Relaxed structures from a DFT study of the reaction Ga(CH3)3(g) → Ga(CH3)2* + CH3* (dissociative adsorption; Ga(CH3)2 goes to the P atom and CH3 to the Ga atom) at two bonded surface atoms (bare Ga and bare P) on clean In0.5Ga0.5P(110)

They can include metastable forms and reference structures, such as a clean host or a free molecule. Learned potentials proposed many of the starting structures, and made any amorphous part.

A slab (Ga15H12In15P30), relaxed in r2SCAN+rVV10 with the first 24 atoms held:
72
Lattice="12.0094 0 0 0 11.3226 0 0 0 27.5" pbc="T T F"
H 4.003 1.01 6
H 0 6.672 6
H 4.003 6.672 6
H 0 0.906 6.147
H 8.006 0.906 6.147
H 8.006 6.568 6.147
H 2.002 3.42 6.261
H 6.005 3.42 6.261
H 10.008 3.42 6.261
H 2.002 9.082 6.261
H 6.005 9.082 6.261
H 10.008 9.082 6.261
Ga 0 0 7.429
In 4.003 0 7.429
Ga 8.006 0 7.429
P 2.002 4.246 7.429
P 6.005 4.246 7.429
P 10.008 4.246 7.429
In 0 5.661 7.429
In 4.003 5.661 7.429
Ga 8.006 5.661 7.429
P 2.002 9.907 7.429
P 6.005 9.907 7.429
P 10.008 9.907 7.429
Ga 10.058 2.732 9.335
Ga 1.927 2.786 9.348
P 0.014 1.34 9.39
P 8.127 1.271 9.428
In 6.038 2.714 9.445
P 8.012 6.895 9.382
Ga 1.966 8.483 9.386
P 3.866 1.431 9.468
P 0.107 7.028 9.52
P 3.882 7.106 9.473
In 6.019 8.415 9.457
In 10.021 8.424 9.459
P 1.895 4.122 11.333
P 10.159 4.106 11.305
Ga 0.019 11.275 11.34
In 8.053 5.499 11.45
Ga 0.034 5.563 11.352
P 1.894 9.775 11.388
P 10.018 10.013 11.433
Ga 8.034 11.302 11.419
In 3.959 5.595 11.475
P 6.135 9.856 11.525
In 3.982 11.236 11.46
P 5.989 4.06 11.58
P 0.072 6.99 13.266
P 0.05 1.201 13.368
P 7.915 1.326 13.395
P 7.958 7.09 13.435
Ga 1.963 8.419 13.395
P 4.092 1.373 13.53
In 10.039 2.727 13.494
In 2.022 2.791 13.537
P 4.016 7.161 13.51
Ga 6.044 8.474 13.5
In 10.049 8.512 13.505
Ga 5.995 2.738 13.56
Ga 4.026 5.297 14.934
Ga 11.978 10.815 14.929
Ga 8.033 10.88 14.929
In 7.982 5.211 15.091
In 0.052 5.278 15.089
In 4.007 10.742 15.091
P 1.823 9.534 15.488
P 5.854 4.006 15.562
P 6.195 9.599 15.585
P 10.042 3.968 15.745
P 2.177 4.148 15.705
P 10.001 9.872 15.681

A slab (C3Ga16H21In15P30), relaxed in r2SCAN+rVV10 with the first 24 atoms held:
85
Lattice="12.0094 0 0 0 11.3226 0 0 0 27.5" pbc="T T F"
H 4.003 1.01 6
H 0 6.672 6
H 4.003 6.672 6
H 0 0.906 6.147
H 8.006 0.906 6.147
H 8.006 6.568 6.147
H 2.002 3.42 6.261
H 6.005 3.42 6.261
H 10.008 3.42 6.261
H 2.002 9.082 6.261
H 6.005 9.082 6.261
H 10.008 9.082 6.261
Ga 0 0 7.429
In 4.003 0 7.429
Ga 8.006 0 7.429
P 2.002 4.246 7.429
P 6.005 4.246 7.429
P 10.008 4.246 7.429
In 0 5.661 7.429
In 4.003 5.661 7.429
Ga 8.006 5.661 7.429
P 2.002 9.907 7.429
P 6.005 9.907 7.429
P 10.008 9.907 7.429
Ga 10.058 2.729 9.333
Ga 1.927 2.784 9.348
P 0.013 1.338 9.393
P 8.127 1.269 9.426
In 6.037 2.708 9.438
P 8.016 6.896 9.382
Ga 1.963 8.485 9.388
P 3.864 1.428 9.467
P 0.107 7.026 9.52
P 3.881 7.11 9.471
In 6.022 8.414 9.456
In 10.024 8.427 9.462
P 1.89 4.125 11.332
P 10.16 4.106 11.308
Ga 0.031 5.571 11.357
P 1.889 9.774 11.391
P 10.02 10.01 11.439
Ga 0.019 11.278 11.35
Ga 8.036 11.292 11.409
In 8.062 5.507 11.453
In 3.951 5.598 11.47
P 6.137 9.849 11.525
In 3.982 11.22 11.454
P 5.989 4.074 11.564
P 0.065 7.007 13.264
P 0.05 1.199 13.386
P 7.921 1.302 13.37
P 7.958 7.103 13.435
Ga 1.958 8.439 13.41
P 4.09 1.348 13.511
Ga 5.997 2.692 13.486
In 10.033 2.718 13.488
In 2.033 2.782 13.525
P 4.013 7.172 13.502
Ga 6.042 8.498 13.521
In 10.044 8.544 13.538
Ga 3.961 5.339 14.937
Ga 11.972 10.817 14.962
In 0.049 5.295 15.077
In 8.049 5.251 15.103
Ga 8.014 10.968 15.066
In 3.992 10.816 15.223
P 5.864 4.067 15.44
P 1.821 9.539 15.502
P 6.177 9.602 15.582
P 2.163 4.148 15.71
P 9.999 9.888 15.715
P 10.061 3.958 15.758
H 7.749 1.617 16.069
H 3.756 1.634 16.431
C 7.527 1.472 17.136
H 4.637 0.385 17.443
H 7.258 0.435 17.364
C 4.268 1.418 17.375
Ga 5.894 2.6 17.515
H 8.43 1.738 17.686
H 3.528 1.555 18.165
H 6.869 4.555 18.874
C 5.979 3.928 18.964
H 5.1 4.575 18.958
H 6.021 3.426 19.933

A slab (C3Ga16H21In15P30), relaxed in r2SCAN+rVV10 with the first 24 atoms held:
85
Lattice="12.0094 0 0 0 11.3226 0 0 0 27.5" pbc="T T F"
H 4.003 1.01 6
H 0 6.672 6
H 4.003 6.672 6
H 0 0.906 6.147
H 8.006 0.906 6.147
H 8.006 6.568 6.147
H 2.002 3.42 6.261
H 6.005 3.42 6.261
H 10.008 3.42 6.261
H 2.002 9.082 6.261
H 6.005 9.082 6.261
H 10.008 9.082 6.261
Ga 0 0 7.429
In 4.003 0 7.429
Ga 8.006 0 7.429
P 2.002 4.246 7.429
P 6.005 4.246 7.429
P 10.008 4.246 7.429
In 0 5.661 7.429
In 4.003 5.661 7.429
Ga 8.006 5.661 7.429
P 2.002 9.907 7.429
P 6.005 9.907 7.429
P 10.008 9.907 7.429
Ga 10.062 2.724 9.33
Ga 1.924 2.776 9.335
P 0.014 1.333 9.391
P 8.127 1.27 9.433
In 6.038 2.708 9.441
P 8.009 6.891 9.383
Ga 1.968 8.489 9.39
P 3.865 1.425 9.477
P 0.104 7.034 9.515
P 3.887 7.113 9.467
In 6.025 8.422 9.46
In 10.013 8.427 9.464
P 1.898 4.141 11.303
P 10.156 4.097 11.307
Ga 0.018 5.566 11.338
P 1.891 9.777 11.388
P 10.012 10.017 11.432
Ga 0.011 11.277 11.353
Ga 8.037 11.312 11.435
In 8.057 5.498 11.451
In 3.978 5.587 11.452
P 6.139 9.865 11.528
In 3.981 11.234 11.482
P 5.996 4.046 11.587
P 0.062 7.022 13.23
P 0.028 1.117 13.393
P 7.918 1.316 13.432
In 1.98 2.697 13.404
P 7.995 7.115 13.409
Ga 1.954 8.451 13.412
In 10.069 2.691 13.481
P 4.027 7.179 13.466
Ga 6.069 8.48 13.496
P 4.086 1.343 13.582
Ga 5.988 2.712 13.559
In 10.073 8.601 13.555
Ga 4.151 5.368 14.894
Ga 8.061 10.864 14.987
In 7.984 5.26 15.064
In 11.923 5.364 15.061
In 3.987 10.674 15.149
Ga 0.022 11.075 15.359
P 2.152 4.297 15.471
P 1.808 9.494 15.485
P 5.879 4.021 15.571
P 6.206 9.576 15.589
P 10.012 9.88 15.73
P 10.008 3.968 15.752
H 1.454 1.445 16.269
C 0.505 1.148 16.739
H 4.289 1.67 16.746
H 11.785 1.957 16.761
Ga 2.216 2.987 17.478
H 0.665 0.708 17.723
C 3.752 1.785 17.69
H 3.404 0.813 18.052
H 4.465 2.183 18.414
H 0.118 4.062 18.446
C 1.096 3.799 18.852
H 1.573 4.71 19.219
H 0.956 3.118 19.692

A slab (C3Ga16H21In15P30), relaxed in r2SCAN+rVV10 with the first 24 atoms held:
85
Lattice="12.0094 0 0 0 11.3226 0 0 0 27.5" pbc="T T F"
H 4.003 1.01 6
H 0 6.672 6
H 4.003 6.672 6
H 0 0.906 6.147
H 8.006 0.906 6.147
H 8.006 6.568 6.147
H 2.002 3.42 6.261
H 6.005 3.42 6.261
H 10.008 3.42 6.261
H 2.002 9.082 6.261
H 6.005 9.082 6.261
H 10.008 9.082 6.261
Ga 0 0 7.429
In 4.003 0 7.429
Ga 8.006 0 7.429
P 2.002 4.246 7.429
P 6.005 4.246 7.429
P 10.008 4.246 7.429
In 0 5.661 7.429
In 4.003 5.661 7.429
Ga 8.006 5.661 7.429
P 2.002 9.907 7.429
P 6.005 9.907 7.429
P 10.008 9.907 7.429
Ga 10.056 2.729 9.333
Ga 1.93 2.782 9.345
P 0.013 1.339 9.394
P 8.126 1.271 9.431
In 6.034 2.709 9.44
P 8.016 6.895 9.382
Ga 1.963 8.484 9.387
P 3.864 1.426 9.465
P 0.105 7.026 9.521
P 3.884 7.112 9.47
In 6.026 8.416 9.459
In 10.022 8.427 9.461
P 1.898 4.131 11.326
P 10.152 4.101 11.309
Ga 0.026 5.558 11.349
Ga 0.021 11.274 11.348
P 1.891 9.772 11.388
P 10.018 10.015 11.436
Ga 8.034 11.305 11.425
In 8.053 5.509 11.456
In 3.967 5.6 11.468
P 6.141 9.858 11.527
In 3.984 11.222 11.456
P 5.992 4.063 11.572
P 0.074 6.987 13.255
P 0.047 1.188 13.392
P 7.91 1.323 13.407
P 7.947 7.109 13.434
Ga 1.961 8.434 13.404
P 4.103 1.331 13.511
In 2.045 2.746 13.481
Ga 5.977 2.725 13.535
In 10.038 2.717 13.493
P 4.025 7.186 13.494
Ga 6.04 8.52 13.527
In 10.05 8.516 13.508
Ga 4.101 5.357 14.924
Ga 11.987 10.783 14.952
Ga 8.023 10.878 14.954
In 7.984 5.232 15.079
In 11.983 5.308 15.096
In 3.995 10.875 15.324
P 5.866 4.009 15.547
P 1.834 9.511 15.482
P 2.178 4.245 15.589
P 6.186 9.615 15.616
P 9.997 9.865 15.688
P 10.015 3.955 15.761
H 2.625 1.031 16.436
H 4.344 1.702 16.672
C 3.427 1.316 17.119
H 0.121 1.93 17.445
Ga 2.444 3.01 17.794
H 3.569 0.62 17.944
C 0.598 2.493 18.253
H 4.522 4.404 18.396
H 11.971 3.35 18.477
C 3.544 4.248 18.852
H 3.048 5.215 18.958
H 0.619 1.855 19.141
H 3.699 3.84 19.854
